Relaxed structures from a DFT study of these cases:
- HfCl4 adsorbed on a full inhibitor layer of ethanol (bound by EtOH + OH* → C2H5O* + H2O; 4.1 per nm²) on amorphous TiO2 with 4.1 OH per nm²
- the reaction [C2H5O]* + HfCl4 → Cl* + [C2H5O]HfCl3 at a full inhibitor layer of ethanol (bound by EtOH + OH* → C2H5O* + H2O; 4.1 per nm²) on amorphous TiO2 with 4.1 OH per nm²
- HfCl4 adsorbed on a full inhibitor layer of ethanol (bound by EtOH + OH* → C2H5O* + H2O; 4.1 per nm²), less one molecule per cell, on amorphous TiO2 with 4.1 OH per nm²
- the reaction O-H* + HfCl4 → O-HfCl3* + HCl at a full inhibitor layer of ethanol (bound by EtOH + OH* → C2H5O* + H2O; 4.1 per nm²), less one molecule per cell, on amorphous TiO2 with 4.1 OH per nm²
- the reaction [C2H5O]* + HfCl4 → Cl* + [C2H5O]HfCl3 at a full inhibitor layer of ethanol (bound by EtOH + OH* → C2H5O* + H2O; 4.1 per nm²), less one molecule per cell, on amorphous TiO2 with 4.1 OH per nm²

They can include metastable forms and reference structures, such as a clean host or a free molecule. Learned potentials proposed many of the starting structures, and made any amorphous part.

A slab (C10H26O75Ti36), relaxed in r2SCAN+rVV10 with the first 47 atoms held:
147
Lattice="13 0 0 -6.5 11.2583 0 0 0 27.5" pbc="T T F"
O 7.145 3.862 6
O -3.152 5.491 6.403
O 4.19 3.112 6.476
O 3.922 0.177 6.751
Ti 8.773 4.061 6.781
O -2.293 8.465 6.923
O 9.6 2.466 7.042
Ti 5.65 3.967 7.069
Ti -2.344 6.75 7.476
Ti 3.905 1.723 7.724
O 5.365 5.664 7.66
Ti -2.189 10.043 7.885
O -0.652 6.258 7.987
Ti 9.406 1.253 8.396
O 8.118 4.448 8.43
O 4.618 8.38 8.356
O 4.009 11.092 8.418
O 5.609 2.754 8.466
O 7.615 0.843 8.588
O 2.293 1.978 8.579
O -0.467 9.516 8.633
O -3.709 9.711 8.83
Ti 5.281 6.845 9.042
O 4.681 0.531 9.054
O -3.212 6.684 9.059
O 7.301 7.459 9.077
O 1.489 4.777 9.332
O 6.505 10.214 9.357
Ti 4.756 9.804 9.48
Ti 6.247 1.338 9.596
Ti 8.244 5.801 9.605
Ti 0.101 5.889 9.558
Ti -5.105 9.102 9.731
O 9.809 2.031 9.945
O 3.756 6.204 9.909
Ti 1.299 1.832 10.098
Ti 0.307 9.35 10.187
O 2.165 9.78 10.227
O -0.526 1.768 10.281
O 6.402 5.481 10.282
O 0.693 7.411 10.531
Ti 2.87 4.807 10.566
O -1.097 5.112 10.661
O 4.293 3.589 10.766
O 5.373 8.192 10.752
O -0.17 11.157 10.923
O 1.778 0.325 10.963
O 6.79 2.588 11.063
O 8.906 5.02 11.144
Ti 10.989 1.401 11.189
O 1.802 3.076 11.331
O -1.35 8.962 11.337
O 4.406 10.714 11.266
O -4.43 8.718 11.429
Ti 5.8 4.271 11.453
Ti -2.447 4.912 11.817
Ti 2.686 10.069 11.952
O 1.985 5.452 12.128
O 8.809 0.7 12.164
O 10.677 3.038 12.154
Ti -2.87 8.573 12.273
O 4.694 5.629 12.391
Ti 1.464 7.264 12.377
Ti 5.06 7.54 12.376
O 3.141 8.159 12.418
O 0.947 9.394 12.42
O -2.479 6.748 12.489
Ti 7.505 1.831 12.633
Ti 2.216 0.146 12.721
Ti -0.717 10.42 12.662
O -2.676 10.536 12.77
O 6.824 7.006 12.974
O 11.953 1.208 13.051
Ti 1.882 3.49 13.196
O 6.334 3.937 13.321
O 6.271 0.782 13.434
O 2.276 1.711 13.545
O 5.511 8.991 13.514
O -5.522 10.375 13.569
O -2.185 4.75 13.786
O 0.484 7.031 13.799
Ti -1.446 2.97 13.87
Ti 5.513 10.851 13.935
O 0.277 3.569 13.982
O -3.688 8.202 14.042
Ti 7.364 8.38 13.96
O 8.372 2.604 14.117
O 3.596 10.579 14.076
Ti 4.77 5.012 14.224
O -0.951 9.357 14.214
O 3.23 4.101 14.277
Ti -2.946 6.417 14.336
H 7.205 0.344 14.83
O 4.412 6.732 14.751
O 8.535 5.641 14.901
Ti 7.468 4.167 15.002
Ti -0.067 8.24 15.262
O 10.781 2.422 15.394
O 1.682 8.814 15.388
O 7.907 0.324 15.511
O 12.532 0.017 15.574
O -1.636 6.783 15.614
O 5.901 4.673 15.681
O 6.896 8.099 15.675
Ti 2.845 10.116 15.672
Ti 9.051 1.893 15.798
H -4.986 10.873 15.867
H 1.207 2.077 16.018
H 0.152 4.823 16
Ti 5.166 7.68 16.148
C 0.666 0.035 16.419
H -2.371 10.591 16.387
O 8.193 3.252 16.513
O 4.194 9.156 16.483
H -2.264 5.107 16.657
H -3.185 9.051 16.683
C -1.538 5.921 16.769
C 0.973 1.445 16.874
C -0.136 5.378 16.893
O 9.662 0.404 16.993
O -0.489 8.75 16.955
H 0.579 6.189 17.056
C -2.633 9.864 17.158
H -6.034 10.623 17.263
H 0.125 1.88 17.406
H 1.839 1.436 17.54
H -1.821 6.516 17.641
H 11.57 0.24 17.736
O 5.141 6.819 17.714
H -0.069 4.713 17.757
C -1.384 9.351 17.85
H 2.485 7.23 17.912
H -3.289 10.346 17.887
C 10.566 0.46 18.094
H 10.825 2.605 18.08
H 2.856 5.505 18.093
H -0.861 10.179 18.347
C 2.917 6.48 18.579
H -1.65 8.626 18.632
C 10.507 1.816 18.766
H 3.778 10.928 18.794
C 4.36 6.825 18.887
H 9.494 2.04 19.107
H 4.424 7.814 19.357
H 2.322 6.453 19.495
H 11.174 1.833 19.63
H 4.795 6.095 19.579

A slab (C10Cl4H26HfO75Ti36), relaxed in r2SCAN+rVV10 with the first 47 atoms held:
152
Lattice="13 0 0 -6.5 11.2583 0 0 0 27.5" pbc="T T F"
O 7.145 3.862 6
O -3.152 5.491 6.403
O 4.19 3.112 6.476
O 3.922 0.177 6.751
Ti 8.773 4.061 6.781
O -2.293 8.465 6.923
O 9.6 2.466 7.042
Ti 5.65 3.967 7.069
Ti -2.344 6.75 7.476
Ti 3.905 1.723 7.724
O 5.365 5.664 7.66
Ti -2.189 10.043 7.885
O -0.652 6.258 7.987
Ti 9.406 1.253 8.396
O 8.118 4.448 8.43
O 4.618 8.38 8.356
O 4.009 11.092 8.418
O 5.609 2.754 8.466
O 7.615 0.843 8.588
O 2.293 1.978 8.579
O -0.467 9.516 8.633
O -3.709 9.711 8.83
Ti 5.281 6.845 9.042
O 4.681 0.531 9.054
O -3.212 6.684 9.059
O 7.301 7.459 9.077
O 1.489 4.777 9.332
O 6.505 10.214 9.357
Ti 4.756 9.804 9.48
Ti 6.247 1.338 9.596
Ti 8.244 5.801 9.605
Ti 0.101 5.889 9.558
Ti -5.105 9.102 9.731
O 9.809 2.031 9.945
O 3.756 6.204 9.909
Ti 1.299 1.832 10.098
Ti 0.307 9.35 10.187
O 2.165 9.78 10.227
O -0.526 1.768 10.281
O 6.402 5.481 10.282
O 0.693 7.411 10.531
Ti 2.87 4.807 10.566
O -1.097 5.112 10.661
O 4.293 3.589 10.766
O 5.373 8.192 10.752
O -0.17 11.157 10.923
O 1.778 0.325 10.963
O 6.8 2.612 11.08
Ti 10.989 1.39 11.186
O 8.91 5.048 11.157
O 1.806 3.076 11.327
O -1.359 8.971 11.33
O 4.417 10.705 11.262
Ti 5.786 4.279 11.446
O -4.416 8.695 11.418
Ti -2.44 4.926 11.825
Ti 2.683 10.055 11.96
O 8.825 0.687 12.145
O 10.698 3.048 12.136
O 1.97 5.445 12.12
Ti -2.861 8.576 12.276
O 4.662 5.616 12.43
Ti 1.456 7.264 12.384
Ti 5.06 7.535 12.371
O 3.146 8.141 12.427
O 0.951 9.397 12.418
O -2.429 6.752 12.523
Ti 7.505 1.787 12.62
Ti 2.198 0.133 12.728
Ti -0.725 10.442 12.677
O -2.7 10.523 12.775
O 6.813 6.98 12.988
O 11.926 1.202 13.05
Ti 1.846 3.48 13.189
O 6.146 0.86 13.305
O 6.299 4.009 13.354
O 2.227 1.708 13.539
O 5.498 8.952 13.545
O -5.539 10.344 13.563
O -2.208 4.738 13.799
O 0.495 7.049 13.809
Ti -1.476 2.958 13.86
Ti 5.508 10.836 13.93
O 8.41 2.697 14.03
O 0.237 3.565 13.968
Ti 7.352 8.35 13.991
O 3.596 10.552 14.033
O -3.7 8.173 14.051
O -0.959 9.358 14.199
O 3.187 4.107 14.279
Ti 4.711 5.002 14.263
Ti -2.919 6.425 14.356
Ti 7.471 4.176 14.849
O 4.391 6.674 14.847
O 8.541 5.614 14.902
O 7.958 0.327 15.177
Ti -0.093 8.26 15.292
H 7.016 0.419 15.448
O 10.699 2.404 15.385
O 1.675 8.798 15.457
O 12.512 0.048 15.553
O -1.6 6.771 15.624
Ti 2.836 10.105 15.638
Ti 9.004 1.85 15.742
O 6.888 8.054 15.7
O 5.901 4.559 15.792
H -5.029 10.844 15.91
H 0.338 4.951 15.998
Cl 5.207 1.554 16.102
H 1.228 2.063 16.053
Ti 5.14 7.712 16.197
C 0.623 0.035 16.438
O 4.232 9.242 16.434
H -2.794 10.218 16.411
O 7.957 3.131 16.459
H -2.085 5.065 16.696
C -1.417 5.929 16.791
C 0.963 1.433 16.903
C 0.026 5.492 16.892
O -0.572 8.849 16.915
O 9.543 0.406 16.962
H 0.69 6.351 17.042
H -3.3 8.65 17.073
C -2.833 9.607 17.314
H -6.127 10.631 17.275
H 0.125 1.887 17.434
H 1.826 1.4 17.572
Hf 6.048 3.358 17.599
H -1.731 6.513 17.659
H 11.417 0.164 17.777
H 0.157 4.841 17.759
O 4.994 6.952 17.778
H 10.869 2.605 17.924
C -1.434 9.428 17.868
C 10.429 0.497 18.095
H -3.456 10.117 18.052
H -1.012 10.4 18.152
Cl 3.867 3.838 18.368
H 2.652 8.11 18.453
C 10.462 1.901 18.654
Cl 7.295 5.041 18.747
H 2.551 6.356 18.708
H -1.439 8.794 18.763
H 3.549 11.052 18.84
H 9.467 2.228 18.958
Cl 6.743 1.629 19.096
C 4.496 7.177 19.087
C 2.985 7.282 19.082
H 11.11 1.927 19.532
H 4.954 8.093 19.476
H 4.832 6.34 19.703
H 2.62 7.452 20.097

A slab (C10Cl3H25HfO75Ti36), relaxed in r2SCAN+rVV10 with the first 47 atoms held:
150
Lattice="13 0 0 -6.5 11.2583 0 0 0 27.5" pbc="T T F"
O 7.145 3.862 6
O -3.152 5.491 6.403
O 4.19 3.112 6.476
O 3.922 0.177 6.751
Ti 8.773 4.061 6.781
O -2.293 8.465 6.923
O 9.6 2.466 7.042
Ti 5.65 3.967 7.069
Ti -2.344 6.75 7.476
Ti 3.905 1.723 7.724
O 5.365 5.664 7.66
Ti -2.189 10.043 7.885
O -0.652 6.258 7.987
Ti 9.406 1.253 8.396
O 8.118 4.448 8.43
O 4.618 8.38 8.356
O 4.009 11.092 8.418
O 5.609 2.754 8.466
O 7.615 0.843 8.588
O 2.293 1.978 8.579
O -0.467 9.516 8.633
O -3.709 9.711 8.83
Ti 5.281 6.845 9.042
O 4.681 0.531 9.054
O -3.212 6.684 9.059
O 7.301 7.459 9.077
O 1.489 4.777 9.332
O 6.505 10.214 9.357
Ti 4.756 9.804 9.48
Ti 6.247 1.338 9.596
Ti 8.244 5.801 9.605
Ti 0.101 5.889 9.558
Ti -5.105 9.102 9.731
O 9.809 2.031 9.945
O 3.756 6.204 9.909
Ti 1.299 1.832 10.098
Ti 0.307 9.35 10.187
O 2.165 9.78 10.227
O -0.526 1.768 10.281
O 6.402 5.481 10.282
O 0.693 7.411 10.531
Ti 2.87 4.807 10.566
O -1.097 5.112 10.661
O 4.293 3.589 10.766
O 5.373 8.192 10.752
O -0.17 11.157 10.923
O 1.778 0.325 10.963
Ti 10.986 1.398 11.184
O 6.801 2.58 11.152
O 8.904 5.065 11.166
O 1.802 3.074 11.329
O -1.371 8.979 11.291
O 4.421 10.712 11.253
Ti 5.793 4.255 11.441
O -4.403 8.706 11.426
Ti -2.445 4.941 11.826
Ti 2.688 10.058 11.969
O 8.836 0.703 12.145
O 10.688 3.062 12.126
O 1.934 5.441 12.11
Ti -2.831 8.605 12.289
O 4.599 5.611 12.379
Ti 1.458 7.261 12.381
Ti 5.045 7.521 12.35
O 3.138 8.12 12.389
O 0.948 9.414 12.43
O -2.411 6.771 12.522
Ti 2.188 0.147 12.731
Ti 7.542 1.777 12.718
Ti -0.721 10.472 12.661
O -2.696 10.58 12.741
O 11.914 1.215 13.039
O 6.779 6.91 13.023
Ti 1.796 3.483 13.187
O 6.142 0.846 13.373
O 6.188 4.031 13.373
O 5.542 8.947 13.451
O 2.205 1.723 13.556
O -5.531 10.351 13.582
O -2.242 4.749 13.799
Ti -1.525 2.957 13.863
O 0.569 7.062 13.861
O 3.631 10.423 13.91
Ti 5.503 10.823 13.859
O 8.421 2.914 13.971
O 0.192 3.571 13.97
Ti 7.341 8.322 13.966
O -3.723 8.174 14.053
O -1.098 9.223 14.068
Ti 4.623 5.062 14.199
O 3.121 4.137 14.287
Ti -2.906 6.447 14.353
Ti 7.453 4.277 14.793
O 4.331 6.749 14.781
O 8.238 0.547 14.94
O 8.545 5.687 14.954
Ti -0.135 8.301 15.239
O 10.665 2.406 15.388
O 1.552 9.03 15.433
O 12.393 0.019 15.52
Ti 2.799 10.252 15.547
O -1.565 6.726 15.612
O 6.819 8.095 15.675
Ti 8.942 1.894 15.781
O 5.791 4.636 15.759
H 0.692 5.232 15.784
H -5.164 10.855 15.979
H 1.064 2.066 16.077
Ti 5.066 7.765 16.154
O 7.78 3.269 16.415
H -1.703 4.823 16.413
H -3.363 9.154 16.391
O 4.14 9.26 16.417
C 0.455 0.037 16.457
C -1.213 5.774 16.646
H -2.582 10.727 16.633
C 0.286 5.597 16.726
C 0.748 1.448 16.918
O -0.694 8.851 16.866
O 9.439 0.449 17.011
H 0.783 6.533 17.003
C -2.899 9.809 17.13
H 6.675 10.64 17.291
H -0.132 1.905 17.375
Hf 5.977 3.626 17.495
H 0.528 4.873 17.508
H 1.559 1.437 17.649
H -1.622 6.152 17.586
O 5.029 6.877 17.716
Cl 5.974 1.276 17.757
C -1.713 9.131 17.787
H 11.285 0.267 17.891
H -3.644 10.062 17.888
Cl 3.666 3.826 17.999
C 10.259 0.495 18.181
H 10.512 2.639 18.161
H 2.706 8.134 18.344
H -2.031 8.198 18.273
H -1.291 9.775 18.567
H 2.557 6.4 18.697
C 10.153 1.855 18.835
H 3.413 10.964 18.854
C 4.529 7.186 19.013
C 3.022 7.333 19.015
H 9.12 2.075 19.115
Cl 7.086 4.623 19.293
H 5.012 8.106 19.363
H 10.766 1.892 19.737
H 4.839 6.375 19.677
H 2.673 7.568 20.023

A slab (C10H26O75Ti36), relaxed in r2SCAN+rVV10 with the first 47 atoms held:
147
Lattice="13 0 0 -6.5 11.2583 0 0 0 27.5" pbc="T T F"
O 7.145 3.862 6
O -3.152 5.491 6.403
O 4.19 3.112 6.476
O 3.922 0.177 6.751
Ti 8.773 4.061 6.781
O -2.293 8.465 6.923
O 9.6 2.466 7.042
Ti 5.65 3.967 7.069
Ti -2.344 6.75 7.476
Ti 3.905 1.723 7.724
O 5.365 5.664 7.66
Ti -2.189 10.043 7.885
O -0.652 6.258 7.987
Ti 9.406 1.253 8.396
O 8.118 4.448 8.43
O 4.618 8.38 8.356
O 4.009 11.092 8.418
O 5.609 2.754 8.466
O 7.615 0.843 8.588
O 2.293 1.978 8.579
O -0.467 9.516 8.633
O -3.709 9.711 8.83
Ti 5.281 6.845 9.042
O 4.681 0.531 9.054
O -3.212 6.684 9.059
O 7.301 7.459 9.077
O 1.489 4.777 9.332
O 6.505 10.214 9.357
Ti 4.756 9.804 9.48
Ti 6.247 1.338 9.596
Ti 8.244 5.801 9.605
Ti 0.101 5.889 9.558
Ti -5.105 9.102 9.731
O 9.809 2.031 9.945
O 3.756 6.204 9.909
Ti 1.299 1.832 10.098
Ti 0.307 9.35 10.187
O 2.165 9.78 10.227
O -0.526 1.768 10.281
O 6.402 5.481 10.282
O 0.693 7.411 10.531
Ti 2.87 4.807 10.566
O -1.097 5.112 10.661
O 4.293 3.589 10.766
O 5.373 8.192 10.752
O -0.17 11.157 10.923
O 1.778 0.325 10.963
O 6.787 2.584 11.067
O 8.908 5.025 11.147
Ti 10.99 1.408 11.192
O 1.799 3.08 11.326
O -1.367 8.968 11.313
O 4.4 10.72 11.265
O -4.416 8.732 11.435
Ti 5.799 4.27 11.452
Ti -2.446 4.924 11.823
Ti 2.686 10.071 11.954
O 1.991 5.448 12.127
O 8.801 0.701 12.168
O 10.686 3.046 12.154
Ti -2.857 8.587 12.294
O 4.697 5.628 12.396
Ti 1.469 7.263 12.371
Ti 5.06 7.544 12.373
O 3.144 8.161 12.42
O 0.944 9.394 12.418
O -2.48 6.756 12.507
Ti 7.496 1.827 12.639
Ti -0.724 10.425 12.645
Ti 2.2 0.146 12.727
O -2.682 10.565 12.76
O 6.823 7.01 12.984
O 11.939 1.208 13.066
Ti 1.875 3.501 13.19
O 6.336 3.931 13.32
O 6.271 0.768 13.447
O 2.27 1.723 13.529
O 5.511 9.004 13.487
O -5.522 10.383 13.613
O -2.205 4.751 13.793
O 0.5 7.014 13.788
Ti -1.452 2.976 13.877
O 0.269 3.579 13.977
Ti 7.35 8.385 13.973
Ti 5.493 10.85 13.952
O 8.377 2.607 14.112
O -3.71 8.197 14.065
O -1.031 9.265 14.113
O 3.577 10.561 14.085
Ti 4.766 5.008 14.225
O 3.227 4.102 14.274
Ti -2.951 6.422 14.354
O 4.414 6.725 14.766
H 7.192 0.352 14.854
O 8.534 5.643 14.931
Ti 7.471 4.162 14.995
Ti -0.099 8.242 15.226
O 10.778 2.434 15.41
O 1.619 8.843 15.421
O 7.9 0.337 15.527
O 12.472 0.002 15.601
O -1.61 6.757 15.615
O 5.901 4.653 15.682
O 6.844 8.096 15.685
Ti 2.835 10.112 15.695
Ti 9.048 1.895 15.795
H 1.492 1.839 15.859
H 0.419 5.024 15.912
H -2.318 10.773 15.923
H -5.143 10.659 16.116
Ti 5.143 7.648 16.193
C 0.547 0.019 16.518
O 8.18 3.25 16.515
O 4.147 9.13 16.503
H -1.994 4.997 16.633
C -1.372 5.891 16.747
C 1.024 1.438 16.757
C 0.092 5.523 16.824
O -0.658 8.841 16.861
O 9.684 0.415 16.979
H 0.191 2.088 17.032
H 0.716 6.407 17
C -2.176 10.703 17.004
H -2.694 8.612 17.081
H 5.15 0.1 17.287
C -1.878 9.272 17.412
H 6.699 10.802 17.442
H 7.837 6.158 17.488
H -3.084 11.053 17.499
H 1.758 1.456 17.565
H -1.697 6.432 17.64
H 11.423 1.216 17.719
H 0.258 4.852 17.669
O 5.216 6.745 17.724
C 10.613 0.561 18.05
H 5.813 4.834 18.121
H 4.532 10.832 18.26
C 5.967 5.843 18.512
C 7.441 6.194 18.504
H -1.81 9.193 18.504
H 7.602 7.199 18.901
H 9.493 2.119 19.042
H 7.996 5.48 19.116
C 9.914 1.135 19.264
H 5.563 5.887 19.53
H 9.102 0.481 19.587
H 10.621 1.244 20.088

A slab (C10Cl4H26HfO75Ti36), relaxed in r2SCAN+rVV10 with the first 47 atoms held:
152
Lattice="13 0 0 -6.5 11.2583 0 0 0 27.5" pbc="T T F"
O 7.145 3.862 6
O -3.152 5.491 6.403
O 4.19 3.112 6.476
O 3.922 0.177 6.751
Ti 8.773 4.061 6.781
O -2.293 8.465 6.923
O 9.6 2.466 7.042
Ti 5.65 3.967 7.069
Ti -2.344 6.75 7.476
Ti 3.905 1.723 7.724
O 5.365 5.664 7.66
Ti -2.189 10.043 7.885
O -0.652 6.258 7.987
Ti 9.406 1.253 8.396
O 8.118 4.448 8.43
O 4.618 8.38 8.356
O 4.009 11.092 8.418
O 5.609 2.754 8.466
O 7.615 0.843 8.588
O 2.293 1.978 8.579
O -0.467 9.516 8.633
O -3.709 9.711 8.83
Ti 5.281 6.845 9.042
O 4.681 0.531 9.054
O -3.212 6.684 9.059
O 7.301 7.459 9.077
O 1.489 4.777 9.332
O 6.505 10.214 9.357
Ti 4.756 9.804 9.48
Ti 6.247 1.338 9.596
Ti 8.244 5.801 9.605
Ti 0.101 5.889 9.558
Ti -5.105 9.102 9.731
O 9.809 2.031 9.945
O 3.756 6.204 9.909
Ti 1.299 1.832 10.098
Ti 0.307 9.35 10.187
O 2.165 9.78 10.227
O -0.526 1.768 10.281
O 6.402 5.481 10.282
O 0.693 7.411 10.531
Ti 2.87 4.807 10.566
O -1.097 5.112 10.661
O 4.293 3.589 10.766
O 5.373 8.192 10.752
O -0.17 11.157 10.923
O 1.778 0.325 10.963
O 6.789 2.584 11.129
O 8.901 5.029 11.149
Ti 10.993 1.404 11.2
O 4.384 10.729 11.236
O 1.79 3.085 11.327
O -1.351 8.961 11.31
Ti 5.788 4.275 11.457
O -4.452 8.747 11.458
Ti -2.444 4.917 11.812
Ti 2.697 10.041 11.924
O 1.98 5.456 12.12
O 10.683 3.04 12.163
O 8.866 0.663 12.267
O 4.67 5.648 12.323
Ti -2.857 8.591 12.256
Ti 1.471 7.275 12.377
Ti 5.077 7.59 12.391
O 3.147 8.19 12.393
O 0.948 9.378 12.401
O -2.459 6.764 12.469
Ti 2.257 0.184 12.732
Ti 7.538 1.786 12.666
Ti -0.7 10.411 12.682
O -2.65 10.545 12.755
O 6.844 7.022 12.924
O 11.919 1.193 13.117
Ti 1.882 3.522 13.2
O 5.639 9.135 13.32
O 6.189 4.002 13.441
O 6.303 0.746 13.475
O 2.38 1.769 13.515
O -5.408 10.451 13.694
O -2.121 4.786 13.755
O 0.532 7.031 13.813
Ti -1.446 2.981 13.882
Ti 7.412 8.425 13.852
O 0.289 3.539 14.004
O -3.663 8.204 14.03
O 8.298 2.702 14.101
Ti 4.71 5.134 14.146
Ti 5.574 10.884 14.078
O -0.938 9.316 14.188
O 3.206 4.196 14.283
Ti -2.878 6.435 14.321
O 3.742 10.503 14.384
O 4.438 6.957 14.461
H 7.255 0.257 14.929
O 8.59 5.617 14.852
Ti 7.387 4.299 15.017
Ti -0.011 8.252 15.279
O 10.693 2.55 15.391
O 1.715 8.914 15.402
O 6.835 8.071 15.544
O 7.988 0.33 15.566
O -1.602 6.793 15.619
O 12.601 0.035 15.717
O 5.915 5.269 15.669
Ti 8.984 1.972 15.802
H 1.787 1.651 15.939
Ti 2.922 10.083 15.947
Ti 5.276 7.337 16.063
H -0.042 4.732 16.289
H -5.094 10.486 16.262
H -1.781 11.148 16.295
O 8 3.32 16.486
C -5.829 11.203 16.646
H -2.488 5.268 16.708
O 4.278 8.842 16.694
C -1.69 6.01 16.84
C 1.306 1.303 16.854
O -0.575 8.818 16.886
O 9.791 0.617 16.974
C -0.374 5.341 17.131
Cl 3.021 6.201 17.099
H 0.563 2.043 17.156
H -2.575 9.003 17.288
H 0.398 6.08 17.355
H 8.161 6.387 17.369
C -1.606 10.934 17.352
H 11.527 1.565 17.515
H 5.858 0.098 17.64
H 2.059 1.242 17.641
H -1.985 6.692 17.64
C -1.614 9.438 17.6
H 6.764 10.795 17.576
H 4.113 0.159 17.941
C 10.751 0.955 17.983
H -0.474 4.701 18.01
O 5.647 7.058 17.973
H 11.205 0.031 18.338
H 6.2 5.101 18.284
C 7.924 6.408 18.434
Cl 2.012 9.534 18.501
C 6.464 6.092 18.661
Hf 3.902 8.013 18.684
H -1.475 9.222 18.666
H 9.632 2.627 18.781
H 8.166 7.397 18.827
H 8.542 5.664 18.942
C 10.083 1.69 19.123
H 9.305 1.074 19.574
H 6.208 6.141 19.722
H 10.821 1.929 19.891
Cl 5.333 9.411 19.969
Cl 3.216 6.651 20.475

A slab (C8ClH21O74Ti36), relaxed in r2SCAN+rVV10 with the first 47 atoms held:
140
Lattice="13 0 0 -6.5 11.2583 0 0 0 27.5" pbc="T T F"
O 7.145 3.862 6
O -3.152 5.491 6.403
O 4.19 3.112 6.476
O 3.922 0.177 6.751
Ti 8.773 4.061 6.781
O -2.293 8.465 6.923
O 9.6 2.466 7.042
Ti 5.65 3.967 7.069
Ti -2.344 6.75 7.476
Ti 3.905 1.723 7.724
O 5.365 5.664 7.66
Ti -2.189 10.043 7.885
O -0.652 6.258 7.987
Ti 9.406 1.253 8.396
O 8.118 4.448 8.43
O 4.618 8.38 8.356
O 4.009 11.092 8.418
O 5.609 2.754 8.466
O 7.615 0.843 8.588
O 2.293 1.978 8.579
O -0.467 9.516 8.633
O -3.709 9.711 8.83
Ti 5.281 6.845 9.042
O 4.681 0.531 9.054
O -3.212 6.684 9.059
O 7.301 7.459 9.077
O 1.489 4.777 9.332
O 6.505 10.214 9.357
Ti 4.756 9.804 9.48
Ti 6.247 1.338 9.596
Ti 8.244 5.801 9.605
Ti 0.101 5.889 9.558
Ti -5.105 9.102 9.731
O 9.809 2.031 9.945
O 3.756 6.204 9.909
Ti 1.299 1.832 10.098
Ti 0.307 9.35 10.187
O 2.165 9.78 10.227
O -0.526 1.768 10.281
O 6.402 5.481 10.282
O 0.693 7.411 10.531
Ti 2.87 4.807 10.566
O -1.097 5.112 10.661
O 4.293 3.589 10.766
O 5.373 8.192 10.752
O -0.17 11.157 10.923
O 1.778 0.325 10.963
O 6.786 2.586 11.069
O 8.91 5.028 11.148
Ti 10.99 1.409 11.192
O 1.801 3.078 11.327
O -1.373 8.969 11.309
O 4.401 10.719 11.264
O -4.412 8.731 11.432
Ti 5.797 4.271 11.454
Ti -2.444 4.927 11.826
Ti 2.685 10.072 11.955
O 1.994 5.446 12.127
O 8.801 0.705 12.163
O 10.687 3.047 12.155
Ti -2.858 8.586 12.3
O 4.697 5.632 12.402
Ti 1.467 7.26 12.37
Ti 5.053 7.546 12.369
O 3.146 8.16 12.418
O 0.944 9.395 12.418
O -2.481 6.756 12.514
Ti 7.494 1.824 12.64
Ti -0.727 10.421 12.641
Ti 2.191 0.135 12.728
O -2.687 10.565 12.76
O 6.819 7.001 12.994
O 11.942 1.206 13.064
Ti 1.875 3.489 13.191
O 6.321 3.928 13.328
O 6.269 0.761 13.447
O 2.256 1.711 13.532
O 5.508 8.992 13.495
O -5.528 10.366 13.615
O -2.196 4.753 13.797
O 0.494 7.009 13.78
Ti -1.45 2.976 13.878
Ti 5.497 10.846 13.945
O 0.271 3.578 13.98
Ti 7.337 8.364 13.995
O 8.369 2.608 14.113
O -3.725 8.19 14.072
O -1.045 9.244 14.092
O 3.571 10.555 14.058
Ti 4.771 4.992 14.223
O 3.24 4.08 14.268
Ti -2.948 6.421 14.363
H 7.191 0.348 14.833
O 4.387 6.719 14.787
O 8.542 5.633 14.933
Ti 7.47 4.162 15.017
Ti -0.108 8.241 15.222
O 10.774 2.428 15.405
O 1.623 8.83 15.402
O 7.902 0.323 15.504
O -1.606 6.766 15.624
O 5.964 11.255 15.594
O 5.901 4.678 15.684
O 6.806 8.05 15.707
Ti 2.827 10.106 15.662
Ti 9.048 1.885 15.79
H 1.455 1.859 15.879
H 0.468 5.083 15.896
H -2.346 10.778 15.857
H -5.147 10.675 16.12
Ti 5.111 7.613 16.195
O 4.176 9.11 16.439
C 0.532 0.022 16.521
O 8.18 3.232 16.517
H -1.938 4.998 16.648
C 0.989 1.445 16.772
C 0.14 5.571 16.813
C -1.334 5.905 16.755
O -0.659 8.892 16.829
C -2.162 10.772 16.933
O 9.686 0.386 16.955
H 0.146 2.081 17.049
H 0.748 6.466 16.989
H 5.17 0.187 17.146
H -2.679 8.69 17.163
C -1.848 9.366 17.413
H 6.684 10.794 17.438
H -3.051 11.149 17.442
H 1.719 1.467 17.583
H 0.331 4.901 17.654
H -1.659 6.44 17.651
H 11.374 1.21 17.784
C 10.585 0.506 18.059
Cl 5.017 6.574 18.166
H 4.539 10.785 18.223
H -1.724 9.352 18.503
H 9.37 1.952 19.109
C 9.833 0.979 19.285
H 9.05 0.269 19.553
H 10.517 1.074 20.13
